Relaxed point defects in ZnAlGaTeSe3 (P1)

Each is one defect in a periodic cell, named by the atoms that it adds and removes. Nearby atoms may have rearranged, and its site needn't be the most stable one. Unless it was free, the lattice is the bulk crystal's, which may come from another functional.

One Se vacancy (Al7Ga7Se20Te7Zn7, charge +2), loosely relaxed in r2SCAN+rVV10:
48
Lattice="8.5528 2.7518 -5.5759 2.7101 -8.5919 -5.5629 -5.5796 -0.1944 -11.1059" pbc="T T T"
Ga 2.732 -5.965 -19.361
Se 1.193 -7.42 -18.119
Se 4.239 -4.564 -18.079
Al -0.179 -6.055 -16.688
Al 5.583 -6.008 -16.72
Zn 2.876 -3.075 -16.667
Zn 2.923 2.487 -16.587
Se -1.562 -7.322 -15.191
Se 4.18 -1.623 -15.164
Te 1.449 -4.678 -15.094
Te 7.153 -4.675 -15.126
Te 1.53 0.889 -14.997
Ga -0.543 -3.403 -14.195
Ga 5.628 -3.028 -13.829
Se 1.386 -7.323 -12.556
Se 4.137 -4.557 -12.586
Se 4.212 1.156 -12.553
Se 9.718 -4.564 -12.488
Se -4.237 -1.644 -12.514
Se 7.136 -1.642 -12.548
Se -1.577 -4.547 -12.419
Zn 5.776 -0.127 -11.173
Zn 0.039 -5.897 -11.101
Zn 5.655 -5.89 -11.101
Al -2.992 -3.087 -11.091
Al 8.358 -3.136 -11.109
Zn -0.277 0.25 -10.756
Al 3.183 -3.522 -10.734
Se 1.311 -4.37 -9.611
Se 6.911 -4.365 -9.639
Te -1.305 -1.773 -9.568
Te 4.35 -1.641 -9.552
Se 7.023 1.319 -9.642
Se 1.459 1.391 -9.61
Te 4.201 -7.416 -9.544
Ga 2.631 -5.868 -8.161
Ga -2.877 -0.136 -8.231
Ga 2.719 -0.127 -8.191
Ga 8.382 -0.126 -8.249
Se 4.137 -4.376 -6.971
Se 1.228 -1.583 -6.993
Se 6.923 -1.605 -6.973
Se 4.298 1.253 -6.969
Zn 2.679 -2.935 -5.581
Al 5.575 -0.213 -5.558
Al -0.097 -0.193 -5.531
Se 3.996 -1.386 -4.115
Te 1.369 -4.514 -3.97

One Se vacancy (Al7Ga7Se20Te7Zn7, charge -2), relaxed in r2SCAN+rVV10:
48
Lattice="8.5528 2.7518 -5.5759 2.7101 -8.5919 -5.5629 -5.5796 -0.1944 -11.1059" pbc="T T T"
Ga 2.824 -6.023 -19.377
Se 1.359 -7.46 -18.117
Se 4.263 -4.61 -18.01
Zn -2.332 -8.24 -16.768
Al -0.514 -6.472 -16.774
Al 5.518 -6.164 -16.63
Zn 2.75 -3.302 -16.579
Te 1.768 1.215 -15.279
Te 1.197 -4.947 -15.182
Se 4.142 -1.741 -15.198
Te 7.096 -4.726 -15.087
Ga -0.683 -8.143 -13.931
Ga -0.095 -3.167 -13.794
Ga 5.551 -3.104 -13.79
Se 1.425 -1.695 -12.57
Se 4.074 -4.55 -12.503
Se -4.193 -1.754 -12.505
Se 7.049 -1.664 -12.519
Se 4.177 1.143 -12.475
Se 1.408 -7.344 -12.409
Se -1.558 -4.551 -12.432
Al 8.378 -3.138 -11.164
Zn 0.009 -5.911 -11.063
Zn 5.594 -5.878 -11.059
Al 2.702 -3.122 -11.125
Zn -0.013 -0.311 -11.07
Zn 5.651 -0.159 -11.099
Al -2.938 -3.149 -11.026
Se 6.977 -4.383 -9.654
Se 1.216 -4.284 -9.647
Se 1.339 1.214 -9.599
Se 7.073 1.214 -9.601
Te 4.206 -7.402 -9.451
Te 4.286 -1.785 -9.532
Te -1.606 -1.582 -9.472
Ga 2.612 -5.684 -8.278
Ga 2.742 -0.168 -8.2
Ga 8.454 -0.219 -8.223
Se 1.225 -7.212 -7.004
Se 4.196 -4.385 -6.988
Se 1.28 -1.591 -6.89
Se 6.944 -1.627 -6.929
Se 4.28 1.234 -6.92
Zn 2.852 -2.91 -5.534
Al -0.089 -0.188 -5.461
Al 5.69 -0.137 -5.51
Se 4.209 -1.422 -4.083
Te 1.452 -4.573 -4.018

One Se vacancy (Al7Ga7Se20Te7Zn7, charge +1, atomic moments summing to 0.5 μB), relaxed in r2SCAN+rVV10:
48
Lattice="8.5528 2.7518 -5.5759 2.7101 -8.5919 -5.5629 -5.5796 -0.1944 -11.1059" pbc="T T T"
Ga 2.726 -5.982 -19.381
Se 1.169 -7.388 -18.115
Se 4.242 -4.586 -18.102
Al -0.185 -5.994 -16.657
Al 5.563 -6.025 -16.716
Zn 2.847 -3.131 -16.668
Zn 2.935 2.487 -16.607
Se -1.571 -7.322 -15.2
Se 4.17 -1.637 -15.194
Te 1.434 -4.666 -15.1
Te 7.14 -4.702 -15.114
Te 1.538 0.891 -15.028
Ga 5.592 -3.052 -13.849
Ga -0.034 -2.968 -13.705
Se 4.119 -4.576 -12.591
Se 7.107 -1.667 -12.558
Se 4.204 1.147 -12.553
Se 1.352 -7.329 -12.536
Se -1.552 -4.507 -12.512
Se -4.232 -1.674 -12.505
Zn 5.755 -0.15 -11.167
Zn -0.071 -5.878 -11.129
Zn 5.63 -5.915 -11.104
Al -2.954 -3.148 -11.115
Al 8.363 -3.133 -11.115
Al 2.991 -3.431 -10.893
Zn -0.292 0.222 -10.789
Se 6.906 -4.379 -9.667
Se 7.015 1.3 -9.651
Se 1.263 -4.395 -9.633
Te -1.321 -1.778 -9.559
Te 4.297 -1.689 -9.603
Se 1.451 1.344 -9.619
Te 4.185 -7.438 -9.543
Ga 8.382 -0.139 -8.251
Ga 2.639 -5.849 -8.193
Ga 2.724 -0.156 -8.192
Ga -2.89 -0.134 -8.24
Se 4.131 -4.363 -6.987
Se 1.258 -1.608 -6.953
Se 6.915 -1.596 -6.975
Se 4.299 1.243 -6.989
Se 1.172 -7.301 -6.93
Zn 2.767 -2.93 -5.507
Al -0.106 -0.207 -5.542
Al 5.539 -0.232 -5.54
Se 4.094 -1.443 -4.079
Te 1.375 -4.518 -3.973

One Se vacancy (Al7Ga7Se20Te7Zn7, charge -1, atomic moments summing to 0.6 μB), relaxed in r2SCAN+rVV10:
48
Lattice="8.5528 2.7518 -5.5759 2.7101 -8.5919 -5.5629 -5.5796 -0.1944 -11.1059" pbc="T T T"
Ga 2.76 -6.007 -19.343
Se 1.288 -7.478 -18.091
Se 4.251 -4.594 -18.029
Al -0.467 -6.414 -16.682
Al 5.527 -6.106 -16.638
Zn 2.754 -3.242 -16.606
Zn -2.364 -8.279 -16.53
Te 1.23 -4.882 -15.167
Se 4.145 -1.711 -15.203
Te 1.708 1.193 -15.208
Te 7.118 -4.713 -15.073
Ga -0.109 -3.123 -13.804
Ga 5.552 -3.087 -13.798
Se 1.433 -1.687 -12.574
Se 1.304 -7.367 -12.522
Se -1.568 -4.557 -12.48
Se 4.07 -4.536 -12.527
Se 7.076 -1.682 -12.515
Se 4.175 1.134 -12.484
Se -4.182 -1.66 -12.444
Zn -0.035 -5.911 -11.094
Zn 5.587 -5.861 -11.084
Al -2.948 -3.172 -11.069
Al 2.698 -3.13 -11.13
Al 8.384 -3.135 -11.112
Zn 0.019 -0.273 -11.098
Zn 5.688 -0.188 -11.094
Se 1.232 -4.345 -9.667
Se 6.94 -4.376 -9.638
Se 1.356 1.24 -9.628
Se 7.05 1.255 -9.619
Te 4.155 -7.411 -9.535
Te 4.282 -1.787 -9.54
Te -1.469 -1.719 -9.493
Ga -3.186 0.066 -8.417
Ga 2.612 -5.734 -8.255
Ga 2.75 -0.152 -8.218
Ga 8.457 -0.124 -8.2
Se 4.191 -4.42 -6.966
Se 1.284 -7.242 -6.888
Se 1.281 -1.588 -6.927
Se 6.953 -1.572 -6.945
Se 4.277 1.259 -6.941
Zn 2.84 -2.909 -5.543
Al -0.133 -0.199 -5.54
Al 5.662 -0.122 -5.523
Se 4.185 -1.406 -4.099
Te 1.431 -4.511 -3.984

One Te vacancy (Al7Ga7Se21Te6Zn7, charge +2), relaxed in r2SCAN+rVV10:
48
Lattice="8.5528 2.7518 -5.5759 2.7101 -8.5919 -5.5629 -5.5796 -0.1944 -11.1059" pbc="T T T"
Ga 2.693 -5.959 -19.426
Se 1.362 -7.494 -18.047
Se 4.233 -4.663 -18.046
Al -0.451 -6.485 -16.995
Zn 3.189 -2.838 -16.946
Al 5.55 -6.092 -16.616
Se -1.571 -7.297 -15.126
Te 7.117 -4.686 -15.101
Se 4.161 -1.63 -15.141
Te 1.579 0.968 -15.049
Ga 5.57 -3.098 -13.768
Ga -0.372 -2.69 -13.407
Se 1.369 -7.267 -12.554
Se 4.024 -4.542 -12.576
Se -1.558 -4.501 -12.478
Se -4.213 -1.662 -12.479
Se 7.079 -1.665 -12.524
Se 1.506 -1.622 -12.487
Se 4.199 1.145 -12.504
Zn -0.016 -5.878 -11.059
Zn 5.561 -5.869 -11.146
Zn 11.197 -5.855 -11.098
Al 2.744 -3.177 -11.07
Al 8.349 -3.134 -11.119
Zn 5.705 -0.201 -11.091
Al -2.961 -3.102 -11.024
Zn 0.112 -0.188 -10.949
Se 6.875 -4.37 -9.673
Se 7.011 1.323 -9.662
Te 4.205 -7.449 -9.555
Se 1.254 -4.358 -9.613
Se 1.375 1.334 -9.559
Te -1.341 -1.777 -9.479
Te 4.298 -1.765 -9.532
Ga 2.625 -5.829 -8.29
Ga 8.396 -0.092 -8.295
Ga -2.863 -0.146 -8.167
Ga 2.763 -0.141 -8.212
Se 1.184 -7.262 -6.957
Se 4.211 -4.434 -6.992
Se 6.939 -1.591 -6.991
Se 4.301 1.267 -6.96
Se 1.299 -1.604 -6.941
Al -0.096 -0.198 -5.565
Al 5.615 -0.161 -5.556
Zn 2.731 -3.033 -5.544
Se 4.167 -1.526 -4.171
Te 1.375 -4.544 -3.944

One Te vacancy (Al7Ga7Se21Te6Zn7, charge -2), relaxed in r2SCAN+rVV10:
48
Lattice="8.5528 2.7518 -5.5759 2.7101 -8.5919 -5.5629 -5.5796 -0.1944 -11.1059" pbc="T T T"
Ga 2.794 -6.054 -19.346
Se 4.254 -4.565 -18.106
Se 1.274 -7.326 -17.977
Zn 2.264 -3.762 -16.761
Al 5.503 -6.035 -16.692
Zn -2.718 -8.622 -16.574
Al 0.398 -5.482 -16.497
Se -1.277 -7.058 -15.254
Se 3.954 -1.888 -15.231
Te 1.631 1.014 -15.163
Te 7.067 -4.742 -15.033
Ga 0.047 -3.717 -14.078
Ga 5.444 -3.101 -13.819
Se 1.321 -1.854 -12.605
Se 4.222 1.243 -12.557
Se 1.349 -7.213 -12.475
Se 4.025 -4.566 -12.494
Se 7.017 -1.699 -12.54
Se -4.184 -1.679 -12.431
Se -1.701 -4.599 -12.34
Zn 0.01 -0.337 -11.207
Zn 5.585 -5.857 -11.079
Al 2.654 -3.107 -11.132
Al 8.358 -3.097 -11.104
Zn 5.684 -0.142 -11.138
Zn -0.139 -5.836 -10.991
Al -3.103 -3.286 -10.973
Se 1.333 1.245 -9.729
Se 7.041 1.332 -9.68
Se 1.306 -4.374 -9.58
Se 6.968 -4.398 -9.643
Te 4.281 -1.732 -9.594
Te 4.233 -7.424 -9.465
Te -1.45 -1.79 -9.529
Ga 2.741 -0.093 -8.273
Ga 2.738 -5.723 -8.151
Ga 8.398 -0.078 -8.21
Ga -2.85 -0.014 -8.248
Se 1.268 -1.51 -6.956
Se 6.933 -1.547 -6.98
Se 1.253 -7.202 -6.907
Se 4.234 -4.292 -6.894
Se 4.265 1.26 -6.943
Zn 2.828 -2.799 -5.525
Al 5.557 -0.228 -5.536
Al -0.08 -0.112 -5.528
Te 1.376 -4.429 -4.003
Se 4.24 -1.503 -4.043

One Te vacancy (Al7Ga7Se21Te6Zn7, charge +1, atomic moments summing to 0.6 μB), loosely relaxed in r2SCAN+rVV10:
48
Lattice="8.5528 2.7518 -5.5759 2.7101 -8.5919 -5.5629 -5.5796 -0.1944 -11.1059" pbc="T T T"
Ga 2.709 -5.97 -19.414
Se 4.254 -4.649 -18.057
Se 1.403 -7.504 -18.017
Al -0.445 -6.505 -17.009
Zn 3.224 -2.824 -16.929
Al 5.558 -6.076 -16.608
Se -1.573 -7.313 -15.141
Te 7.135 -4.684 -15.093
Se 4.156 -1.625 -15.105
Te 1.567 0.952 -15.067
Ga 5.553 -3.122 -13.764
Ga -0.774 -2.301 -13.051
Se 1.36 -7.276 -12.546
Se -1.615 -4.583 -12.498
Se 4.03 -4.546 -12.531
Se -4.207 -1.705 -12.474
Se 7.066 -1.681 -12.525
Se 1.54 -1.619 -12.48
Se 4.195 1.153 -12.5
Zn 5.581 -5.882 -11.134
Zn -0.063 -5.848 -11.094
Al 2.729 -3.133 -11.073
Al 8.356 -3.141 -11.13
Zn 5.698 -0.206 -11.09
Al -2.922 -3.177 -11.042
Zn 0.213 -0.225 -10.938
Se 6.894 -4.375 -9.668
Se 7.031 1.314 -9.677
Te 4.221 -7.477 -9.554
Se 1.254 -4.366 -9.629
Te -1.337 -1.787 -9.481
Te 4.313 -1.76 -9.506
Se 1.375 1.372 -9.542
Ga 2.621 -5.848 -8.326
Ga 8.417 -0.113 -8.31
Ga -2.855 -0.158 -8.175
Ga 2.777 -0.107 -8.217
Se 1.19 -7.276 -6.966
Se 4.21 -4.472 -7.025
Se 1.29 -1.591 -6.994
Se 6.974 -1.596 -6.995
Se 4.326 1.291 -6.978
Zn 2.755 -3.006 -5.597
Al -0.083 -0.205 -5.584
Al 5.589 -0.191 -5.571
Zn 8.493 2.708 -5.546
Se 4.189 -1.571 -4.273
Te 1.396 -4.538 -3.996

One Te vacancy (Al7Ga7Se21Te6Zn7, charge -1, atomic moments summing to 0.6 μB), relaxed in r2SCAN+rVV10:
48
Lattice="8.5528 2.7518 -5.5759 2.7101 -8.5919 -5.5629 -5.5796 -0.1944 -11.1059" pbc="T T T"
Ga 2.755 -6.009 -19.358
Se 1.255 -7.288 -17.963
Se 4.15 -4.555 -18.006
Al 5.501 -6.041 -16.68
Zn -2.735 -8.641 -16.57
Zn 2.301 -3.632 -16.565
Al 0.306 -5.543 -16.469
Se 4.009 -1.863 -15.277
Se -1.31 -7.077 -15.211
Te 7.092 -4.729 -15.063
Te 1.61 1.025 -15.132
Ga 0.04 -3.439 -14.055
Ga 5.473 -3.099 -13.832
Se 1.383 -1.801 -12.62
Se 7.027 -1.688 -12.558
Se 4.211 1.236 -12.562
Se 1.386 -7.267 -12.497
Se -1.582 -4.589 -12.451
Se 4.031 -4.57 -12.538
Se -4.216 -1.697 -12.449
Zn 0.007 -0.304 -11.205
Zn 5.575 -5.862 -11.1
Al -3.038 -3.278 -11.058
Al 2.677 -3.138 -11.143
Al 8.353 -3.101 -11.123
Zn 5.678 -0.154 -11.143
Zn -0.072 -5.869 -11.033
Se 6.939 -4.38 -9.668
Se 1.34 1.231 -9.72
Se 7.032 1.299 -9.659
Se 1.319 -4.39 -9.595
Te -1.421 -1.813 -9.562
Te 4.273 -1.746 -9.605
Te 4.243 -7.43 -9.473
Ga -2.839 -0.054 -8.252
Ga 2.73 -0.128 -8.267
Ga 2.75 -5.74 -8.156
Ga 8.38 -0.134 -8.204
Se 4.256 1.257 -6.961
Se 1.264 -7.208 -6.912
Se 4.238 -4.29 -6.88
Se 1.263 -1.552 -6.948
Se 6.893 -1.587 -6.929
Zn 2.789 -2.845 -5.51
Al -0.072 -0.156 -5.509
Al 5.544 -0.194 -5.53
Te 1.375 -4.481 -3.981
Se 4.184 -1.47 -4.031

One Zn vacancy (Al7Ga7Se21Te7Zn6, charge -2), relaxed in r2SCAN+rVV10:
48
Lattice="8.5528 2.7518 -5.5759 2.7101 -8.5919 -5.5629 -5.5796 -0.1944 -11.1059" pbc="T T T"
Ga 2.738 -6.065 -19.418
Se 4.214 -4.616 -18.073
Se 1.25 -7.421 -18.043
Al 5.525 -6.051 -16.681
Zn 2.841 -3.123 -16.657
Al -0.178 -6.104 -16.59
Te 1.603 1.116 -15.261
Se -1.595 -7.371 -15.233
Se 4.202 -1.649 -15.215
Te 1.459 -4.698 -15.092
Te 7.116 -4.71 -15.095
Ga -0.085 -3.07 -13.793
Ga 5.563 -3.063 -13.813
Se 1.363 -7.354 -12.488
Se -1.527 -4.526 -12.487
Se 4.096 -4.505 -12.504
Se 7.056 -1.664 -12.506
Se 1.442 -1.645 -12.534
Se 4.214 1.185 -12.528
Se -4.287 -1.672 -12.406
Zn -0.031 -5.877 -11.076
Zn 5.583 -5.864 -11.059
Al 8.37 -3.171 -11.15
Al -2.953 -3.109 -11.142
Al 2.7 -3.119 -11.109
Zn 0.022 -0.202 -11.092
Zn 5.687 -0.165 -11.097
Se 1.285 -4.372 -9.64
Se 6.902 -4.36 -9.635
Se 1.379 1.281 -9.645
Se 7.034 1.266 -9.619
Te 4.173 -7.423 -9.499
Te -1.351 -1.781 -9.529
Te 4.286 -1.759 -9.543
Ga -2.911 -0.073 -8.296
Ga 2.578 -5.827 -8.151
Ga 2.741 -0.136 -8.217
Ga 8.46 -0.125 -8.178
Se 6.908 -1.586 -6.953
Se 1.22 -7.269 -6.876
Se 4.178 -4.411 -6.943
Se 1.282 -1.589 -6.921
Se 4.25 1.234 -6.921
Zn 2.784 -2.971 -5.504
Al -0.096 -0.217 -5.49
Al 5.598 -0.182 -5.47
Se 4.101 -1.461 -4.067
Te 1.36 -4.535 -3.972

One Zn vacancy (Al7Ga7Se21Te7Zn6, charge -1, atomic moments summing to 0.6 μB), relaxed in r2SCAN+rVV10:
48
Lattice="8.5528 2.7518 -5.5759 2.7101 -8.5919 -5.5629 -5.5796 -0.1944 -11.1059" pbc="T T T"
Ga 2.764 -5.987 -19.417
Se 1.312 -7.424 -18.084
Se 4.262 -4.588 -18.086
Al 5.536 -6.046 -16.672
Zn 2.845 -3.137 -16.666
Al -0.147 -6.106 -16.622
Se -1.571 -7.388 -15.277
Te 1.69 1.068 -15.257
Se 4.202 -1.664 -15.22
Te 1.47 -4.709 -15.1
Te 7.119 -4.701 -15.093
Ga -0.066 -3.082 -13.795
Ga 5.565 -3.068 -13.796
Se 1.358 -7.339 -12.486
Se -1.546 -4.503 -12.5
Se 4.102 -4.515 -12.487
Se 1.449 -1.639 -12.542
Se 7.05 -1.637 -12.517
Se 4.205 1.196 -12.542
Se 9.715 -4.539 -12.431
Se -4.467 -1.66 -12.286
Zn -0.045 -5.861 -11.077
Al -2.968 -3.102 -11.133
Al 2.708 -3.126 -11.098
Al 8.353 -3.127 -11.146
Zn 0.041 -0.204 -11.08
Zn 5.668 -0.16 -11.106
Zn 5.571 -5.878 -11.033
Se 1.29 -4.39 -9.625
Se 6.91 -4.351 -9.635
Se 1.391 1.285 -9.637
Se 7.015 1.268 -9.623
Te 4.171 -7.458 -9.471
Te -1.354 -1.784 -9.537
Te 4.289 -1.756 -9.542
Ga -2.898 -0.064 -8.293
Ga 2.749 -0.136 -8.214
Ga 8.415 -0.148 -8.201
Ga 2.583 -5.863 -8.13
Se 6.888 -1.638 -6.979
Se 4.169 -4.422 -6.946
Se 1.286 -1.582 -6.92
Se 4.263 1.259 -6.922
Zn 2.793 -2.954 -5.51
Al -0.107 -0.215 -5.494
Al 5.577 -0.221 -5.539
Se 4.124 -1.444 -4.054
Te 1.371 -4.519 -3.967

One Ga vacancy (Al7Ga6Se21Te7Zn7, charge -3), loosely relaxed in r2SCAN+rVV10:
48
Lattice="8.5528 2.7518 -5.5759 2.7101 -8.5919 -5.5629 -5.5796 -0.1944 -11.1059" pbc="T T T"
Ga 2.741 -6.035 -19.319
Se 1.278 -7.479 -18.056
Se 4.252 -4.579 -18.091
Al -0.005 -6.024 -16.602
Al 5.496 -6.039 -16.647
Zn 2.776 -3.23 -16.57
Zn 2.96 2.519 -16.63
Se -1.537 -7.322 -15.213
Se 4.139 -1.663 -15.158
Te 7.095 -4.685 -15.092
Te 1.527 0.946 -15.124
Te 1.275 -4.559 -15.033
Ga 5.506 -3.092 -13.791
Se 1.301 -7.311 -12.474
Se -1.562 -4.463 -12.53
Se -4.207 -1.708 -12.465
Se 1.451 -1.68 -12.503
Se 7.054 -1.687 -12.511
Se 4.179 1.168 -12.493
Se 4.071 -4.498 -12.441
Zn 5.591 -5.877 -11.09
Zn -0.187 -5.758 -11.127
Al -2.917 -3.278 -11.105
Al 8.376 -3.125 -11.105
Al 2.662 -3.019 -11.098
Zn 0.152 -0.272 -11.116
Zn 5.66 -0.206 -11.081
Se 7.051 1.281 -9.67
Se 1.29 -4.393 -9.636
Se 6.953 -4.397 -9.641
Se 1.339 1.337 -9.602
Te 4.214 -7.484 -9.529
Te -1.399 -1.77 -9.549
Te 4.317 -1.764 -9.472
Ga 2.673 -5.804 -8.263
Ga 2.752 -0.087 -8.258
Ga -2.891 -0.138 -8.223
Ga 8.416 -0.142 -8.23
Se 1.277 -1.567 -6.997
Se 4.291 1.303 -6.988
Se 1.198 -7.259 -6.947
Se 4.177 -4.455 -6.949
Se 6.961 -1.559 -6.945
Al -0.091 -0.199 -5.57
Zn 2.879 -2.824 -5.539
Al 5.45 -0.257 -5.536
Se 4.17 -1.488 -4.095
Te 1.407 -4.475 -4.024

One Ga vacancy (Al7Ga6Se21Te7Zn7, charge -2, atomic moments summing to 0.6 μB), relaxed in r2SCAN+rVV10:
48
Lattice="8.5528 2.7518 -5.5759 2.7101 -8.5919 -5.5629 -5.5796 -0.1944 -11.1059" pbc="T T T"
Ga 2.714 -6.011 -19.319
Se 1.277 -7.437 -17.996
Se 4.214 -4.58 -18.045
Al -0.099 -6.019 -16.621
Al 5.502 -6.042 -16.633
Zn 2.796 -3.155 -16.591
Zn 2.962 2.509 -16.633
Se -1.56 -7.32 -15.194
Se -1.151 -1.96 -15.239
Te 7.094 -4.701 -15.063
Se 4.135 -1.642 -15.14
Te 1.527 0.955 -15.093
Te 1.074 -4.333 -15.046
Ga 5.507 -3.088 -13.786
Se 1.307 -7.292 -12.505
Se -1.596 -4.518 -12.495
Se 4.05 -4.501 -12.465
Se -4.177 -1.688 -12.47
Se 1.457 -1.661 -12.481
Se 7.057 -1.683 -12.518
Se 4.175 1.178 -12.495
Zn 5.581 -5.85 -11.092
Zn -0.183 -5.791 -11.104
Al -2.917 -3.267 -11.094
Al 8.372 -3.123 -11.114
Al 2.66 -3.031 -11.092
Zn 0.144 -0.275 -11.087
Zn 5.665 -0.201 -11.092
Se 7.052 1.297 -9.684
Te 4.235 -7.498 -9.551
Se 1.292 -4.415 -9.633
Se 6.937 -4.374 -9.641
Se 1.33 1.345 -9.594
Te -1.389 -1.777 -9.533
Te 4.318 -1.757 -9.483
Ga 2.652 -5.851 -8.273
Ga 2.751 -0.091 -8.256
Ga 8.462 -0.103 -8.272
Ga -2.888 -0.14 -8.22
Se 4.155 -4.464 -7.003
Se 1.299 -1.57 -6.976
Se 7.003 -1.532 -6.997
Se 1.192 -7.28 -6.943
Se 4.28 1.268 -6.942
Zn 2.856 -2.883 -5.566
Al 5.532 -0.26 -5.558
Al -0.095 -0.185 -5.586
Te 1.422 -4.498 -4.021

One Al vacancy (Al6Ga7Se21Te7Zn7, charge -3), relaxed in r2SCAN+rVV10:
48
Lattice="8.5528 2.7518 -5.5759 2.7101 -8.5919 -5.5629 -5.5796 -0.1944 -11.1059" pbc="T T T"
Ga 2.723 -6.111 -19.262
Se 4.276 -4.589 -18.079
Se 1.243 -7.323 -17.957
Al 5.496 -6.065 -16.66
Zn -2.829 -8.694 -16.574
Zn 2.813 -3.234 -16.563
Se -1.488 -7.27 -15.258
Te 1.276 -4.769 -15.269
Se 4.217 -1.658 -15.222
Te 7.105 -4.688 -15.114
Te 1.579 0.985 -15.147
Ga 0.035 -3.093 -13.876
Ga 5.558 -3.07 -13.798
Se 1.289 -7.358 -12.537
Se -1.541 -4.472 -12.538
Se 4.089 -4.521 -12.508
Se -4.213 -1.672 -12.494
Se 7.072 -1.686 -12.484
Se 1.459 -1.641 -12.496
Se 4.173 1.128 -12.474
Zn -0.082 -5.86 -11.151
Zn -0.033 -0.156 -11.174
Zn 5.592 -5.861 -11.058
Al 8.376 -3.169 -11.086
Al -2.902 -3.125 -11.101
Al 2.692 -3.128 -11.108
Zn 5.651 -0.213 -11.066
Se 1.244 -4.395 -9.687
Se 7.03 1.276 -9.651
Se 6.967 -4.422 -9.619
Se 1.375 1.264 -9.621
Te 4.143 -7.388 -9.505
Te -1.369 -1.756 -9.514
Te 4.292 -1.809 -9.496
Ga -3.032 -0.11 -8.31
Ga 2.743 -0.143 -8.225
Ga 8.403 -0.144 -8.218
Ga 2.66 -5.673 -8.143
Se 1.169 -7.259 -6.967
Se 4.175 -4.464 -6.878
Se 1.276 -1.557 -6.908
Se 6.943 -1.587 -6.939
Se 4.274 1.255 -6.945
Zn 2.873 -2.962 -5.595
Al -0.119 -0.159 -5.531
Al 5.554 -0.217 -5.523
Se 4.108 -1.425 -4.061
Te 1.382 -4.493 -3.981

One Al vacancy (Al6Ga7Se21Te7Zn7, charge -2, atomic moments summing to 0.6 μB), loosely relaxed in r2SCAN+rVV10:
48
Lattice="8.5528 2.7518 -5.5759 2.7101 -8.5919 -5.5629 -5.5796 -0.1944 -11.1059" pbc="T T T"
Ga 2.73 -6.065 -19.292
Se 4.298 -4.575 -18.101
Se 1.248 -7.134 -17.815
Al 5.517 -6.072 -16.68
Zn 2.832 -3.217 -16.631
Zn -2.813 -8.676 -16.541
Se -1.472 -7.247 -15.209
Te 1.382 -4.873 -15.244
Se 4.19 -1.673 -15.231
Te 7.097 -4.698 -15.102
Te 1.564 0.981 -15.137
Ga -0.056 -3.153 -13.9
Ga 5.547 -3.074 -13.803
Se 1.413 -1.707 -12.559
Se 1.298 -7.361 -12.51
Se -1.561 -4.532 -12.528
Se 4.051 -4.53 -12.541
Se -4.228 -1.668 -12.476
Se 7.066 -1.684 -12.506
Se 4.182 1.114 -12.494
Zn -0.044 -0.179 -11.206
Zn -0.063 -5.865 -11.106
Zn 5.576 -5.871 -11.083
Al 8.373 -3.153 -11.102
Al -2.917 -3.139 -11.109
Al 2.676 -3.138 -11.111
Zn 5.67 -0.203 -11.075
Se 1.389 1.228 -9.67
Se 1.271 -4.4 -9.646
Se 6.952 -4.413 -9.648
Se 7.03 1.282 -9.636
Te 4.184 -7.386 -9.472
Te -1.37 -1.765 -9.539
Te 4.286 -1.802 -9.536
Ga -3.009 -0.12 -8.293
Ga 2.743 -0.158 -8.23
Ga 8.401 -0.14 -8.217
Ga 2.712 -5.672 -8.104
Se 4.269 1.248 -6.952
Se 1.21 -7.241 -6.947
Se 4.2 -4.373 -6.865
Se 6.921 -1.597 -6.949
Se 1.248 -1.542 -6.915
Zn 2.807 -2.941 -5.596
Al 5.546 -0.218 -5.527
Al -0.105 -0.149 -5.496
Se 4.097 -1.441 -4.061
Te 1.377 -4.492 -3.98

One interstitial Se atom (Al7Ga7Se22Te7Zn7, charge -2), loosely relaxed in r2SCAN+rVV10:
50
Lattice="8.5528 2.7518 -5.5759 2.7101 -8.5919 -5.5629 -5.5796 -0.1944 -11.1059" pbc="T T T"
Ga 2.852 -5.92 -19.407
Se 1.403 -7.432 -18.156
Se 4.424 -4.557 -18.173
Al 6.1 -5.939 -16.96
Al -0.004 -6.141 -16.717
Zn 2.971 -3.224 -16.695
Se -1.543 -7.388 -15.372
Se 4.2 -1.61 -15.291
Te 1.544 0.974 -15.217
Te 1.556 -4.801 -15.095
Te 6.959 -4.518 -14.799
Ga 0.021 -3.143 -13.797
Ga 5.483 -2.858 -13.624
Se 2.81 -7.478 -12.902
Se 4.045 0.74 -12.804
Se -4.204 -1.711 -12.563
Se -1.548 -4.506 -12.527
Se 1.494 -1.715 -12.549
Se 4.107 -4.39 -12.387
Se 7.108 -1.511 -12.442
Se -0.128 -7.873 -11.955
Zn 0.259 -0.062 -11.163
Al -2.869 -3.098 -11.122
Al 8.38 -3.075 -11.14
Zn 5.572 -0.156 -11.058
Zn 5.596 -5.852 -11.021
Al 2.761 -3.033 -10.988
Zn -0.251 -5.697 -10.836
Se 1.737 1.478 -10.063
Se 7.043 1.337 -9.658
Se 1.35 -4.373 -9.587
Se 6.974 -4.318 -9.646
Te -1.212 -1.701 -9.638
Te 4.313 -7.489 -9.42
Te 4.147 -1.579 -9.405
Ga -3.074 -0.422 -8.436
Ga 8.375 -0.158 -8.306
Ga 2.736 -5.835 -8.244
Ga 2.254 0.108 -8.037
Se 1.175 -7.213 -7.004
Se 4.318 -4.454 -6.985
Se 6.972 -1.627 -6.957
Se 4.181 1.241 -6.927
Se 1.433 -1.919 -6.814
Zn 8.505 2.723 -5.696
Al 0.125 -0.35 -5.551
Al 5.523 -0.234 -5.614
Zn 2.976 -3.096 -5.463
Se 4.211 -1.52 -4.061
Te 1.423 -4.564 -3.95
